Relaxed structures: Fm-3m NaF(100) on R-3c TeO3(01-12)

5 cells of NaF(100) on 2 of TeO3(01-12), with [031] along [20-2-1]; the film is strained by +1.9% and −3.9% in the plane and +0.6% along its normal. The learned potential PET-MAD placed the film on the substrate, for up to three pairs of terminations. DFT then relaxed up to 6 Å on each side of the interface, with the rest of the substrate held and the rest of the film rigid, and the same atoms of each slab alone.

The interface (40 F, 40 Na, 72 O and 24 Te atoms), relaxed in r2SCAN+rVV10:
176
Lattice="4.883 5.1811 0 -4.883 5.1811 0 0 0 53.76" pbc="T T F"
O -3.075 4.127 6.998
O 1.808 4.127 6.998
O -1.415 2.418 8.169
O -1.415 7.599 8.169
O -0.747 5.045 8.272
O 4.136 5.045 8.272
Te -2.429 4.055 8.673
Te 2.454 4.055 8.673
Te -0.014 1.45 9.022
Te -0.014 6.631 9.022
O -3.235 5.754 9.307
O 1.648 5.754 9.307
O 0.911 3.06 9.402
O 0.911 8.241 9.402
O -1.748 3.898 10.539
O 3.135 3.898 10.539
O -0.797 1.294 10.706
O -0.797 6.475 10.706
O 1.568 2.102 11.881
O -4.027 4.711 11.865
O 0.856 4.711 11.865
O 1.568 7.283 11.881
Te -2.439 3.747 12.375
Te 2.444 3.747 12.375
Te 0.004 1.151 12.454
Te 0.004 6.332 12.454
O -0.878 2.777 12.93
O -1.564 5.368 12.93
O 3.319 5.367 12.93
O -0.878 7.958 12.93
O 0.686 1.013 14.205
O -3.128 3.604 14.205
O 1.755 3.604 14.205
O 0.686 6.194 14.205
O -1.564 1.84 15.48
O -0.878 4.431 15.48
O 4.005 4.431 15.48
O -1.564 7.022 15.48
Te 0 0.869 15.979
Te -2.442 3.459 15.979
Te 2.442 3.459 15.979
Te 0 6.05 15.979
O 0.877 2.487 16.478
O -3.319 5.078 16.478
O 1.564 5.078 16.478
O 0.877 7.668 16.478
O -1.755 3.314 17.753
O -0.687 5.905 17.753
O 4.197 5.905 17.753
O -1.755 8.495 17.753
O 0.877 4.141 19.028
O -3.319 6.732 19.028
O 1.564 6.732 19.028
O 0.877 9.323 19.028
Te 0 0.579 19.527
Te -2.442 3.17 19.527
Te 2.442 3.17 19.527
Te 0 5.76 19.527
O -0.878 2.198 20.026
O -1.564 4.788 20.026
O 3.319 4.788 20.026
O -0.878 7.379 20.026
O 1.755 3.025 21.301
O -4.197 5.615 21.301
O 0.686 5.615 21.301
O 1.755 8.206 21.301
O -0.878 3.852 22.576
O -1.564 6.443 22.576
O 3.319 6.442 22.576
O -0.878 9.033 22.576
Te -2.442 2.882 23.046
Te -0.005 0.287 23.13
Te 2.441 2.882 23.051
Te -0.004 5.469 23.126
O 0.884 1.921 23.593
O -3.307 4.491 23.608
O 1.575 4.493 23.607
O 0.884 7.103 23.592
O -1.677 2.737 24.793
O -1.686 7.922 24.803
O -0.677 5.321 24.934
O 4.209 5.323 24.945
O -3.362 6.177 26.112
O 1.528 6.165 26.101
O 0.806 3.469 26.182
O 0.8 8.649 26.179
Te -2.431 7.767 26.503
Te 2.445 7.767 26.48
Te -0.008 5.156 26.806
Te -0.007 10.343 26.825
O -1.687 4.169 27.181
O 3.204 4.164 27.211
O -1.045 1.612 27.31
O -1.023 6.787 27.289
O -4.227 5.055 28.479
O 0.592 5.081 28.477
F -2.041 7.683 30.343
Na 1.844 4.603 30.541
Na -0.973 5.596 30.504
Na -0.071 8.789 30.54
Na 0.897 1.4 30.568
Na -1.998 2.498 30.739
F -0.051 3.469 30.689
F -2.927 4.556 30.689
F 3.782 5.625 30.697
F 0.916 6.747 30.668
Na -2.019 7.686 32.835
F 0.924 1.462 32.909
Na -0.059 3.54 32.935
Na -2.991 4.577 32.94
F 1.888 4.569 32.904
F -1.04 5.626 32.889
Na 3.84 5.611 32.939
Na 0.911 6.655 32.926
F -0.075 8.725 32.9
F -2.016 2.507 32.99
Na 0.917 1.473 35.212
Na -2.016 2.504 35.243
F -0.062 3.546 35.23
F -2.996 4.58 35.23
Na 1.894 4.573 35.211
Na -1.043 5.619 35.208
F 3.847 5.611 35.231
F 0.912 6.646 35.227
F -2.016 7.686 35.203
Na -0.066 8.718 35.21
F 0.914 1.469 37.519
F -2.016 2.505 37.519
Na -0.063 3.541 37.519
Na -2.992 4.578 37.519
F 1.891 4.577 37.519
F -1.039 5.614 37.519
Na 3.844 5.614 37.519
Na 0.914 6.65 37.519
Na -2.016 7.686 37.519
F -0.063 8.722 37.519
Na 0.914 1.469 39.805
Na -2.016 2.505 39.805
F -0.063 3.541 39.805
F -2.992 4.578 39.805
Na 1.891 4.577 39.805
Na -1.039 5.614 39.805
F 3.844 5.614 39.805
F 0.914 6.65 39.805
F -2.016 7.686 39.805
Na -0.063 8.722 39.805
F 0.914 1.469 42.091
F -2.016 2.505 42.091
Na -0.063 3.541 42.091
Na -2.992 4.578 42.091
F 1.891 4.577 42.091
F -1.039 5.614 42.091
Na 3.844 5.614 42.091
Na 0.914 6.65 42.091
Na -2.016 7.686 42.091
F -0.063 8.722 42.091
Na 0.919 1.472 44.393
Na -2.011 2.508 44.393
F -0.056 3.545 44.386
F -2.986 4.581 44.386
Na 1.896 4.581 44.393
Na -1.034 5.617 44.393
F 3.851 5.617 44.386
F 0.921 6.653 44.386
F -2.009 7.689 44.386
Na -0.058 8.726 44.393
F 0.914 1.468 46.71
F -2.016 2.504 46.71
Na -0.063 3.54 46.673
Na -2.993 4.576 46.673
F 1.891 4.576 46.71
F -1.039 5.612 46.71
Na 3.843 5.612 46.673
Na 0.913 6.648 46.673
Na -2.017 7.685 46.673
F -0.062 8.721 46.71

The strained slab of Fm-3m NaF(100) alone (40 F and 40 Na atoms), relaxed in r2SCAN+rVV10:
80
Lattice="4.883 5.1811 0 -4.883 5.1811 0 0 0 30.24" pbc="T T F"
Na 0.91 1.472 7.096
Na -2.019 2.51 7.1
F -0.066 3.545 7.082
F -2.996 4.581 7.082
Na 1.886 4.583 7.099
Na -1.043 5.617 7.098
F 3.84 5.617 7.081
F 0.91 6.654 7.083
F -2.02 7.689 7.081
Na -0.067 8.725 7.097
F 0.911 1.472 9.39
F -2.018 2.509 9.391
Na -0.065 3.544 9.386
Na -2.996 4.583 9.386
F 1.888 4.581 9.39
F -1.042 5.618 9.39
Na 3.84 5.617 9.386
Na 0.911 6.655 9.388
Na -2.02 7.689 9.386
F -0.066 8.727 9.391
Na 0.912 1.473 11.688
Na -2.018 2.51 11.69
F -0.064 3.545 11.687
F -2.995 4.582 11.689
Na 1.89 4.582 11.688
Na -1.041 5.618 11.687
F 3.842 5.619 11.688
F 0.913 6.654 11.688
F -2.017 7.691 11.687
Na -0.065 8.728 11.689
F 0.914 1.472 13.985
F -2.016 2.509 13.985
Na -0.063 3.545 13.985
Na -2.992 4.581 13.985
F 1.891 4.581 13.985
F -1.039 5.617 13.985
Na 3.844 5.617 13.985
Na 0.914 6.654 13.985
Na -2.016 7.69 13.985
F -0.063 8.726 13.985
Na 0.914 1.472 16.272
Na -2.016 2.509 16.272
F -0.063 3.545 16.272
F -2.992 4.581 16.272
Na 1.891 4.581 16.272
Na -1.039 5.617 16.272
F 3.844 5.617 16.272
F 0.914 6.654 16.272
F -2.016 7.69 16.272
Na -0.063 8.726 16.272
F 0.914 1.472 18.558
F -2.016 2.509 18.558
Na -0.063 3.545 18.558
Na -2.992 4.581 18.558
F 1.891 4.581 18.558
F -1.039 5.617 18.558
Na 3.844 5.617 18.558
Na 0.914 6.654 18.558
Na -2.016 7.69 18.558
F -0.063 8.726 18.558
Na 0.919 1.476 20.859
Na -2.011 2.512 20.859
F -0.056 3.548 20.852
F -2.986 4.585 20.852
Na 1.896 4.585 20.859
Na -1.034 5.621 20.859
F 3.851 5.621 20.852
F 0.921 6.657 20.852
F -2.009 7.693 20.852
Na -0.058 8.729 20.859
Na -0.063 3.543 23.14
Na -2.993 4.58 23.14
Na 3.843 5.616 23.14
Na 0.913 6.652 23.14
Na -2.017 7.688 23.14
F 0.914 1.471 23.177
F -2.016 2.508 23.177
F 1.891 4.58 23.177
F -1.039 5.616 23.177
F -0.062 8.725 23.177
